Relaxed structures from a DFT study of a free-standing (11-20) film of 3 cation layers cut from wurtzite (P63mc) ZnO; bare

They can include metastable forms, forms that only their symmetry keeps from distorting, and reference structures, such as a clean host or a free molecule. Many lattices were held, and may come from another functional. Learned potentials proposed many of the starting structures, and made any amorphous part.

A film (6 O and 6 Zn atoms), relaxed in r2SCAN+rVV10:
12
Lattice="5.2 0 0 0 5.5957 0 0 0 17.2" pbc="T T F"
O 1.929 1.801 6.979
O 4.529 3.802 6.978
Zn 0.102 2.103 7.169
Zn 2.702 3.5 7.169
Zn 2.55 0.867 8.6
O 4.527 0.995 8.6
O 1.927 4.608 8.6
Zn 5.15 4.736 8.599
Zn 0.102 2.103 10.031
Zn 2.702 3.5 10.031
O 1.929 1.8 10.222
O 4.529 3.802 10.221
